Relaxed crystal structures

K3VO3S (P21/m), relaxed in PBE:
{"group": "P2_1/m", "cell": {"a": 6.311, "b": 6.183, "c": 10.72, "beta": 94.17}, "sites": [["V", "2e", 0.2517, 0.25, 0.2229], ["S", "2e", 0.1996, 0.25, 0.4327], ["O", "2e", 0.5177, 0.25, 0.2078], ["O", "4f", 0.1311, 0.4705, 0.1557], ["K", "2e", 0.9462, 0.75, 0.2874], ["K", "2e", 0.6946, 0.25, 0.4401], ["K", "2e", 0.794, 0.25, 0.0266]]}

CsVOS2 (C2/m), relaxed in PBE:
{"group": "I2/m", "cell": {"a": 7.247, "b": 9.737, "c": 9.68, "beta": 86.6}, "sites": [["Cs", "4h", 0, 0.2301, 0.5], ["V", "4i", 0.04, 0, 0.1516], ["S", "4i", 0.3058, 0, 0.2295], ["O", "4i", -0.1134, 0, 0.2807], ["S", "4g", 0, 0.1742, 0]]}

CsVOS2 (Pbcm), relaxed in PBE:
{"group": "Pbcm", "cell": {"a": 5.797, "b": 14.986, "c": 7.077}, "sites": [["Cs", "4d", 0.9727, 0.3904, 0.25], ["V", "4d", 0.4215, 0.1801, 0.25], ["O", "4d", 0.144, 0.1903, 0.25], ["S", "4d", 0.5192, 0.0446, 0.25], ["S", "4c", 0.5834, 0.25, 0]]}

K2MoO2S2 (C2/m), relaxed in PBE:
{"group": "C2/m", "cell": {"a": 14.237, "b": 6.253, "c": 8.674, "beta": 115.12}, "sites": [["Mo", "4i", 0.1642, 0, 0.1935], ["O", "8j", 0.1353, 0.2322, 0.0659], ["S", "4i", 0.3336, 0, 0.3595], ["S", "4i", 0.0736, 0, 0.3481], ["K", "4i", 0.5108, 0, 0.2109], ["K", "4i", 0.8168, 0, 0.2177]]}

Cs2SnO2S (Cmcm), relaxed in PBE:
{"group": "Cmcm", "cell": {"a": 11.512, "b": 9.041, "c": 5.986}, "sites": [["Cs", "8g", 0.1737, 0.1609, 0.25], ["Sn", "4c", 0, 0.5631, 0.25], ["O", "8e", 0.3823, 0, 0], ["S", "4c", 0, 0.8306, 0.25]]}

Cs2CrO3S (C2/m), relaxed in PBE:
{"group": "C2/m", "cell": {"a": 13.124, "b": 6.827, "c": 9.303, "beta": 108.05}, "sites": [["Cr", "4i", 0.2172, 0, 0.2453], ["O", "8j", 0.1789, 0.1972, 0.1405], ["O", "4i", 0.3482, 0, 0.3211], ["S", "4i", 0.1422, 0, 0.4187], ["Cs", "4i", 0.5904, 0, 0.3312], ["Cs", "4i", 0.8605, 0, 0.1763]]}

Rb2ZnOS (Cmc21), relaxed in PBE:
{"group": "Cmc2_1", "cell": {"a": 10.049, "b": 8.858, "c": 6.147}, "sites": [["Rb", "8b", 0.1664, 0.3352, 0.792], ["Zn", "4a", 0, 0.0815, 0.177], ["S", "4a", 0, 0.3263, 0.2981], ["O", "4a", 0, 0.0853, -0.1342]]}

CsVO2S (Pbcm), relaxed in PBE:
{"group": "Pbcm", "cell": {"a": 5.981, "b": 17.062, "c": 5.738}, "sites": [["Cs", "4d", 1.2993, 0.3689, 0.25], ["V", "4d", 0.7882, 0.1976, 0.25], ["O", "4d", 0.0607, 0.1984, 0.25], ["S", "4d", 0.6673, 0.0807, 0.25], ["O", "4c", 0.683, 0.25, 0]]}
